Relaxed point defects in CuPt2In2SbHf3 (I-4m2)

Each is one defect in a periodic cell, named by the atoms that it adds and removes. Nearby atoms may have rearranged, and its site needn't be the most stable one. Unless it was free, the lattice is the bulk crystal's, which may come from another functional.

One Cu vacancy (Cu8Hf27In18Pt18Sb9), relaxed in r2SCAN:
80
Lattice="13.3459 0 0 0 13.3459 0 -6.6729 -6.6729 9.4539" pbc="T T T"
Cu 4.441 0 -0.001
Cu 8.905 0 -0.001
Cu 0 4.441 0.001
Cu 4.445 4.445 0
Cu 8.9 4.445 0
Cu 0 8.905 0.001
Cu 4.445 8.9 0
Cu 8.9 8.9 0
Hf 2.123 0 1.492
Hf 6.673 0 1.542
Hf 11.223 0 1.492
In 0 2.208 1.494
In 4.437 2.208 1.505
In 8.909 2.208 1.505
Hf 2.224 4.447 1.546
Hf 6.673 4.444 1.547
Hf 11.122 4.447 1.546
In 0 6.673 1.508
In 4.448 6.673 1.504
In 8.898 6.673 1.504
Hf 2.224 8.899 1.546
Hf 6.673 8.902 1.547
Hf 11.122 8.899 1.546
In 0 11.138 1.494
In 4.437 11.138 1.505
In 8.909 11.138 1.505
Pt -2.224 -2.22 3.166
Pt 2.224 -2.22 3.166
Pt 6.673 -2.224 3.162
Pt -2.224 2.22 3.166
Pt 2.224 2.22 3.166
Pt 6.673 2.224 3.162
Pt -2.224 6.673 3.166
Pt 2.224 6.673 3.166
Pt 6.673 6.673 3.164
Hf 0 -2.223 4.727
Hf 4.447 -2.226 4.727
Hf 8.899 -2.226 4.727
Sb -2.225 0 4.718
Sb 2.225 0 4.718
Sb 6.673 0 4.727
Hf 0 2.223 4.727
Hf 4.447 2.226 4.727
Hf 8.899 2.226 4.727
Sb -2.226 4.447 4.727
Sb 2.226 4.447 4.727
Sb 6.673 4.448 4.736
Hf 0 6.673 4.727
Hf 4.45 6.673 4.727
Hf 8.896 6.673 4.727
Sb -2.226 8.899 4.727
Sb 2.226 8.899 4.727
Sb 6.673 8.898 4.736
Pt 0 0 6.29
Pt 4.449 0 6.292
Pt 8.897 0 6.292
Pt 0 4.449 6.288
Pt 4.453 4.449 6.288
Pt 8.893 4.449 6.288
Pt 0 8.897 6.288
Pt 4.453 8.897 6.288
Pt 8.893 8.897 6.288
Hf -2.226 -4.449 7.907
Hf 2.226 -4.449 7.907
In -4.465 -2.236 7.949
In 0 -2.225 7.95
In 4.465 -2.236 7.949
Hf -2.229 0 7.907
Hf 2.229 0 7.907
Hf 6.673 0 7.912
In -4.465 2.236 7.949
In 0 2.225 7.95
In 4.465 2.236 7.949
Hf -2.226 4.449 7.907
Hf 2.226 4.449 7.907
In 0 6.673 7.946
Hf 6.673 -4.55 7.962
Hf 6.673 4.55 7.962
In -4.465 6.673 7.96
In 4.465 6.673 7.96
